Relaxed point defects in Ti3GaC2 (P63/mmc)

Each is one defect in a periodic cell, named by the atoms that it adds and removes. Nearby atoms may have rearranged, and its site needn't be the most stable one. Unless it was free, the lattice is the bulk crystal's, which may come from another functional.

One interstitial Zn atom (C36Ga18Ti54Zn), relaxed in r2SCAN with the lattice free:
109
Lattice="4.6293 8.0182 0 4.6293 -8.0182 0 0 0 -18.2874" pbc="T T T"
C 6.174 -1.789 -17.066
C 4.626 -4.469 -17.021
C 3.09 -1.79 -17.01
C 1.544 0.884 -17.006
C 4.626 0.891 -17.021
C 7.714 0.882 -17.01
C 3.087 3.559 -17.01
C 6.174 3.556 -17.008
C 4.639 6.229 -17.021
Ti 6.163 -3.538 -15.982
Ti 4.665 -0.906 -15.982
Ti 7.693 -0.924 -15.982
Ti 4.625 -6.244 -15.927
Ti 3.097 -3.573 -15.939
Ti 1.547 -0.903 -15.927
Ti 3.09 1.779 -15.927
Ti 6.167 1.767 -15.939
Ti 4.627 4.457 -15.939
Ga 5.76 -4.86 -13.722
Ga 1.614 -2.766 -13.722
Ga 4.534 -2.53 -13.722
Ga 6.352 0.001 -13.722
Ga 3.721 0.104 -13.722
Zn 1.544 0.884 -13.722
Ga 7.608 2.648 -13.722
Ga 4.67 2.768 -13.722
Ga 3.006 5.179 -13.722
Ga 4.41 7.406 -13.722
Ti 4.625 -6.244 -11.516
Ti 3.097 -3.573 -11.504
Ti 6.163 -3.538 -11.461
Ti 1.547 -0.903 -11.516
Ti 4.665 -0.906 -11.461
Ti 7.693 -0.924 -11.461
Ti 3.09 1.779 -11.516
Ti 6.167 1.767 -11.504
Ti 4.627 4.457 -11.504
C 4.626 -4.469 -10.422
C 3.09 -1.79 -10.434
C 6.174 -1.789 -10.378
C 1.544 0.884 -10.437
C 4.626 0.891 -10.422
C 7.714 0.882 -10.434
C 3.087 3.559 -10.434
C 6.174 3.556 -10.436
C 4.639 6.229 -10.422
Ti 4.624 -2.683 -9.12
Ti 0.005 -0.005 -9.143
Ti 3.084 -0.005 -9.143
Ti 6.174 0 -9.12
Ti 1.544 2.661 -9.143
Ti 4.63 2.668 -9.142
Ti 7.715 2.664 -9.142
Ti 3.093 5.334 -9.12
Ti 6.176 5.338 -9.142
C 4.63 -6.244 -7.847
C 3.085 -3.572 -7.841
C 6.173 -3.572 -7.837
C 1.545 -0.898 -7.847
C 4.629 -0.897 -7.837
C 7.718 -0.898 -7.837
C 3.087 1.775 -7.847
C 6.173 1.777 -7.841
C 4.633 4.446 -7.841
Ti 4.63 -4.465 -6.775
Ti 3.085 -1.788 -6.776
Ti 6.174 -1.789 -6.768
Ti 1.544 0.884 -6.78
Ti 4.628 0.885 -6.775
Ti 7.719 0.885 -6.776
Ti 3.088 3.553 -6.776
Ti 6.174 3.556 -6.776
Ti 4.633 6.231 -6.775
Ga 1.548 -2.674 -4.578
Ga 4.622 -2.684 -4.578
Ga 0.005 -0.002 -4.578
Ga 3.081 -0.007 -4.578
Ga 6.175 0.002 -4.578
Ga 1.547 2.66 -4.578
Ga 4.623 2.665 -4.578
Ga 7.72 2.659 -4.578
Ga 3.095 5.332 -4.578
Ti 4.63 -4.465 -2.382
Ti 3.085 -1.788 -2.381
Ti 6.174 -1.789 -2.388
Ti 1.544 0.884 -2.376
Ti 4.628 0.885 -2.382
Ti 7.719 0.885 -2.381
Ti 3.088 3.553 -2.381
Ti 6.174 3.556 -2.38
Ti 4.633 6.231 -2.382
C 4.63 -6.244 -1.309
C 3.085 -3.572 -1.315
C 6.173 -3.572 -1.319
C 1.545 -0.898 -1.309
C 4.629 -0.897 -1.319
C 7.718 -0.898 -1.319
C 3.087 1.775 -1.309
C 6.173 1.777 -1.315
C 4.633 4.446 -1.315
Ti 4.624 -2.683 -0.036
Ti 0.005 -0.005 -0.014
Ti 3.084 -0.005 -0.014
Ti 6.174 0 -0.036
Ti 1.544 2.661 -0.014
Ti 4.63 2.668 -0.014
Ti 7.715 2.664 -0.014
Ti 3.093 5.334 -0.036
Ti 6.176 5.338 -0.014
